Relaxed point defects in HfSi2O6 (C2/c)

Each is one defect in a periodic cell, named by the atoms that it adds and removes. Nearby atoms may have rearranged, and its site needn't be the most stable one. Unless it was free, the lattice is the bulk crystal's, which may come from another functional.

One interstitial H atom (HHf4O24Si8, net moment 1 μB), relaxed in r2SCAN with the lattice free:
37
Lattice="3.1644 -4.5767 5.0909 3.1644 4.577 5.0913 -9.8488 18.3073 -0.0215" pbc="T T T"
O -8.882 17.74 0.688
Si -3.381 8.424 1.255
O -6.749 13.143 1.823
O -4.322 9.154 2.355
O -7.285 18.301 2.716
O -4.849 14.319 3.247
O -4.753 11.408 3.629
O 0.181 6.83 3.673
Si 1.62 0.727 3.831
Si 0.672 5.305 3.811
Hf -1.315 8.099 3.815
Si -4.254 9.888 3.792
Hf -6.242 12.676 3.806
O 2.111 2.252 3.97
O -2.804 6.831 3.991
O -2.709 9.742 4.373
O -0.272 4.57 4.904
O -5.192 18.315 4.899
O 1.673 -0.011 5.266
O -3.236 13.73 5.265
O -0.808 8.566 5.798
O -0.708 11.478 6.185
O -5.633 16.059 6.162
Si -5.13 17.576 6.333
H 2.716 1.938 6.372
Hf 2.728 5.636 6.367
Si 0.737 8.421 6.379
Hf -2.196 10.208 6.356
Si -4.177 13 6.366
O -3.685 11.478 6.527
O 1.24 6.905 6.551
O 1.324 4.011 6.933
O 3.784 -0.01 7.467
O 0.799 9.161 7.813
O 3.24 5.16 8.343
Si -0.139 9.888 8.919
O 5.381 0.583 9.482

One interstitial Cu atom (CuHf8O48Si16, net moment 1 μB), relaxed in r2SCAN with the lattice free:
73
Lattice="-9.8877 0.0132 -0.0313 -1.7745 9.1182 5.0105 -0.0244 18.2924 -0.1099" pbc="T T T"
O -6.469 18.296 0.012
O -6.45 9.157 0.089
O -1.518 4.621 0.19
O -1.537 13.765 0.175
O -8.947 17.726 0.535
O -8.941 8.546 0.579
O -4.023 13.117 0.623
O -3.985 3.965 0.691
O -3.933 16.075 0.937
O -8.82 2.321 1.016
O -3.87 6.863 1.037
O -8.891 11.516 1.005
Si -3.382 8.392 1.139
Hf -10.313 10.154 1.095
Si -7.4 17.576 1.125
Si -3.471 17.618 1.061
Hf -0.471 19.357 1.122
Si -8.319 3.834 1.19
Si -7.402 8.394 1.161
Si -2.498 12.912 1.22
Si -8.341 13.016 1.153
Hf -5.406 14.792 1.171
Si -2.442 3.849 1.27
Hf -5.376 5.621 1.254
O -1.952 11.413 1.308
O -6.903 16.054 1.307
O -1.938 20.638 1.3
O -6.848 6.898 1.413
Cu -0.871 15.504 1.394
O -1.946 17.843 1.64
O -1.84 8.529 1.732
O -6.799 13.135 1.731
O -6.778 3.973 1.789
O -4.323 9.143 2.224
O -9.256 13.835 2.241
O -4.424 18.33 2.158
O -9.268 4.556 2.292
O -7.346 9.152 2.592
O -7.341 18.309 2.558
O -2.417 22.835 2.621
O -2.437 13.61 2.676
O -9.827 9.723 3.117
O -4.892 14.304 3.146
O -9.837 18.859 3.055
O -4.901 23.439 3.131
O -9.729 6.809 3.54
O -4.756 11.394 3.506
Hf -1.305 17.13 3.541
O -4.813 20.524 3.511
Si -4.294 18.999 3.624
Si -9.239 23.588 3.615
Hf -11.201 8.102 3.674
Si -8.278 9.868 3.7
Si -4.277 9.867 3.663
Hf -6.265 12.638 3.708
Si -3.352 14.433 3.746
Si -9.162 14.482 3.74
O -9.525 16.032 3.746
Si -8.303 19.002 3.664
Hf -6.318 21.774 3.652
Si -3.364 23.574 3.699
O -7.817 20.53 3.835
O -7.767 11.385 3.877
O -2.852 15.947 3.879
O -2.826 25.082 3.896
O -2.744 18.837 4.171
O -7.698 23.435 4.205
O -2.739 9.702 4.262
O -7.626 14.25 4.291
O -5.265 9.139 4.725
O -5.221 18.218 4.705
O -10.186 22.869 4.725
O -10.135 13.688 4.765

One interstitial C atom (CHf8O48Si16), relaxed in r2SCAN with the lattice free:
73
Lattice="-9.8974 0.0168 -0.0063 -1.7924 9.0827 5.0594 -0.0309 18.1961 -0.0655" pbc="T T T"
O -1.481 13.456 -0.005
O -6.529 18.148 0.124
O -1.552 4.464 0.169
O -6.502 9.091 0.174
O -8.995 8.453 0.645
O -4.034 3.884 0.704
O -4.017 13.032 0.656
O -9.014 17.572 0.654
O -3.913 6.804 1.042
O -4.009 15.957 1.035
O -8.903 2.292 1.058
O -8.902 11.376 1.07
Si -2.441 12.852 1.141
Si -8.372 3.801 1.209
Si -7.454 8.316 1.236
Si -3.419 8.327 1.209
Hf -0.471 10.061 1.216
Si -8.367 12.884 1.205
Hf -5.465 14.658 1.226
Si -7.468 17.425 1.234
Si -3.492 17.478 1.171
Hf -0.511 19.188 1.228
Si -2.493 3.745 1.278
Hf -5.416 5.558 1.264
O -6.908 6.811 1.428
O -6.966 15.902 1.395
O -2.018 20.437 1.404
O -1.968 11.366 1.503
O -6.828 3.916 1.805
O -1.886 8.468 1.816
O -6.814 12.996 1.781
O -1.956 17.615 1.768
O -9.299 4.543 2.315
O -4.37 9.037 2.32
O -9.261 13.656 2.32
O -1.586 15.111 2.309
O -4.428 18.199 2.279
C -2.336 14.147 2.531
O -2.426 22.751 2.595
O -7.41 9.025 2.692
O -7.412 18.147 2.675
O -9.879 9.635 3.218
O -4.986 14.247 3.249
O -9.906 18.716 3.189
O -4.938 23.286 3.166
O -9.787 6.748 3.631
O -4.801 11.302 3.578
O -4.855 20.406 3.592
O -9.61 15.928 3.729
Hf -1.403 16.975 3.69
Si -4.327 18.889 3.737
Hf -6.363 21.65 3.723
Si -9.29 23.433 3.708
Si -3.381 23.417 3.712
Hf -1.381 8.001 3.796
Si -8.335 9.755 3.802
Si -4.317 9.776 3.753
Hf -6.326 12.525 3.773
Si -9.202 14.376 3.77
Si -8.364 18.866 3.778
O -7.854 20.392 3.914
O -2.907 24.932 3.943
O -7.812 11.269 3.965
Si -3.52 14.513 3.96
O -3.069 16.022 4.273
O -2.777 18.759 4.295
O -7.741 23.295 4.295
O -2.784 9.623 4.361
O -7.677 14.162 4.35
O -5.291 9.071 4.846
O -10.198 13.611 4.817
O -5.269 18.161 4.842
O -10.206 22.672 4.811

One interstitial Co atom (CoHf8O48Si16, net moment 1 μB), relaxed in r2SCAN with the lattice free:
73
Lattice="-9.8881 -0.0133 -0.0311 -1.7744 -9.1307 5.0172 0.0241 18.3083 0.0939" pbc="T T T"
O -6.305 0.018 0.202
O -1.464 4.511 0.191
O -6.403 9.119 0.235
O -1.458 13.823 0.239
O -8.75 -0.54 0.737
O -3.953 3.928 0.68
O -8.883 8.498 0.735
O -3.915 13.114 0.735
O -3.88 6.869 1.033
O -8.823 2.314 1.064
O -8.768 11.384 1.143
O -3.84 16.028 1.12
Si -3.381 -0.76 1.196
Hf -10.274 1.007 1.224
Si -8.298 3.823 1.213
Hf -5.345 5.589 1.222
Si -8.255 12.899 1.249
Si -7.212 -0.702 1.324
Si -2.414 3.761 1.276
Si -7.34 8.367 1.322
Si -3.328 8.367 1.277
Hf -10.296 10.128 1.324
Si -2.366 13.003 1.313
Hf -5.319 14.743 1.296
Co -10.049 -1.902 1.394
O -1.918 2.24 1.417
O -6.847 6.84 1.43
O -6.784 -2.245 1.464
O -1.831 11.496 1.454
O -1.826 -0.646 1.79
O -6.752 3.939 1.788
O -6.717 13.102 1.837
O -1.793 8.539 1.86
O -4.278 -0.025 2.324
O -9.22 4.599 2.293
O -9.203 13.709 2.308
O -4.276 9.124 2.358
O -2.337 -4.584 2.666
O -2.368 4.438 2.735
O -7.222 0.02 2.763
O -7.279 9.077 2.766
O -4.824 -4.018 3.18
O -9.765 0.575 3.227
O -4.857 5.094 3.189
O -9.757 9.704 3.301
O -9.69 -2.384 3.451
O -4.738 2.23 3.59
O -4.698 11.391 3.613
Hf -6.218 -5.672 3.721
Si -9.168 -3.904 3.675
Si -3.309 5.287 3.747
O -9.678 6.79 3.677
O -2.887 6.813 3.679
Si -3.284 -3.872 3.778
Hf -11.195 -1.062 3.781
Si -8.227 0.735 3.825
Si -4.223 0.716 3.764
Hf -6.23 3.495 3.775
Si -9.166 5.277 3.756
Si -8.206 9.861 3.843
Si -4.193 9.872 3.783
O -7.719 -6.923 3.867
Hf -11.21 8.015 3.897
O -2.767 -2.358 3.957
O -7.746 2.259 3.99
O -7.631 -4.02 4.257
O -2.675 0.573 4.346
O -7.619 5.146 4.342
O -2.653 9.754 4.38
O -10.122 -4.599 4.776
O -10.091 4.47 4.818
O -5.159 -0.011 4.86
O -5.151 9.159 4.883

One interstitial F atom (FHf8O48Si16, net moment 1 μB), relaxed in r2SCAN with the lattice free:
73
Lattice="-9.8724 0.0235 -0.0145 -1.7902 9.1298 5.0028 -0.0437 18.3269 -0.1356" pbc="T T T"
O -1.509 13.819 0.033
O -1.48 4.598 0.101
O -6.426 9.227 0.123
O -6.391 18.319 0.097
O -4.033 13.269 0.535
O -3.962 4.007 0.631
O -8.926 17.777 0.566
O -8.901 8.641 0.666
O -8.791 2.328 1.01
O -3.862 6.912 0.999
O -8.809 11.5 0.963
O -2.153 11.507 1.043
O -3.948 16.125 0.968
Si -8.303 3.853 1.134
Si -8.321 13.024 1.095
Si -2.501 13.129 1.093
Hf -5.43 14.846 1.138
Si -3.412 17.635 1.125
Hf -10.339 19.413 1.113
Si -2.413 3.867 1.209
Hf -5.365 5.657 1.167
Si -3.374 8.436 1.176
Si -7.344 8.456 1.215
Si -7.392 17.614 1.165
O -6.853 6.925 1.319
Hf -10.3 10.275 1.291
O -6.939 16.08 1.333
O -1.942 20.683 1.268
O -6.759 4.001 1.728
O -6.779 13.159 1.685
O -1.866 17.753 1.711
O -1.837 8.609 1.773
O -9.245 4.579 2.237
O -9.257 13.809 2.16
O -4.33 18.387 2.229
O -4.326 9.145 2.278
O -2.407 22.94 2.505
O -2.415 13.783 2.55
O -7.335 18.345 2.6
O -7.201 9.12 2.68
F -1.106 11.508 2.775
O -4.906 23.505 3.013
O -4.889 14.343 3.106
O -9.825 18.94 3.099
O -9.669 9.558 3.172
O -4.763 11.404 3.516
O -9.747 16.015 3.502
O -4.804 20.6 3.532
O -9.751 6.784 3.555
Si -9.222 14.495 3.621
Hf -6.318 21.879 3.572
Si -9.256 23.609 3.552
Si -3.363 23.672 3.587
Hf -11.18 8.111 3.73
Si -4.267 9.882 3.713
Hf -6.267 12.663 3.66
Si -3.345 14.492 3.685
Hf -11.222 17.313 3.685
Si -8.284 19.082 3.687
Si -4.277 19.078 3.685
Si -8.167 9.819 3.779
O -7.788 20.607 3.816
O -2.887 25.189 3.763
O -7.724 11.365 3.896
O -2.836 16.006 3.863
O -7.71 23.507 4.141
O -7.672 14.32 4.199
O -2.73 9.713 4.305
O -2.74 18.924 4.283
O -10.172 22.834 4.639
O -10.15 13.724 4.707
O -5.23 18.305 4.746
O -5.211 9.174 4.827
